Relaxed structures from a DFT study of a free-standing 1.03 nm diameter [100] nanowire of Al (Fm-3m); 21 atoms per repeat

They can include metastable forms, forms that only their symmetry keeps from distorting, and reference structures, such as a clean host or a free molecule. Many lattices were held, and may come from another functional.

A wire (21 Al atoms), relaxed in PBEsol:
21
Lattice="3.9884 0 0 0 19.9 0 0 -9.95 17.2339" pbc="T F F"
Al 1.994 3.583 4.508
Al 1.994 6.367 4.508
Al 0 2.123 5.764
Al 0 4.975 5.815
Al 0 7.827 5.764
Al 1.994 0.866 7.225
Al 1.994 3.605 7.247
Al 1.994 6.345 7.247
Al 1.994 9.084 7.225
Al 0 2.173 8.617
Al 0 4.975 8.617
Al 0 7.777 8.617
Al 1.994 0.866 10.009
Al 1.994 3.605 9.987
Al 1.994 6.345 9.987
Al 1.994 9.084 10.009
Al 0 4.975 11.419
Al 0 2.123 11.47
Al 0 7.827 11.47
Al 1.994 3.583 12.726
Al 1.994 6.367 12.726

A wire (21 Al atoms), relaxed in r2SCAN:
21
Lattice="3.9884 0 0 0 19.9 0 0 -9.95 17.2339" pbc="T F F"
Al 1.994 3.607 4.502
Al 1.994 6.343 4.502
Al 0 2.129 5.772
Al 0 4.975 5.842
Al 0 7.821 5.772
Al 1.994 0.859 7.249
Al 1.994 3.601 7.244
Al 1.994 6.349 7.244
Al 1.994 9.091 7.249
Al 0 2.199 8.617
Al 0 4.975 8.617
Al 0 7.751 8.617
Al 1.994 0.859 9.985
Al 1.994 3.601 9.99
Al 1.994 6.349 9.99
Al 1.994 9.091 9.985
Al 0 4.975 11.392
Al 0 2.129 11.462
Al 0 7.821 11.462
Al 1.994 3.607 12.732
Al 1.994 6.343 12.732
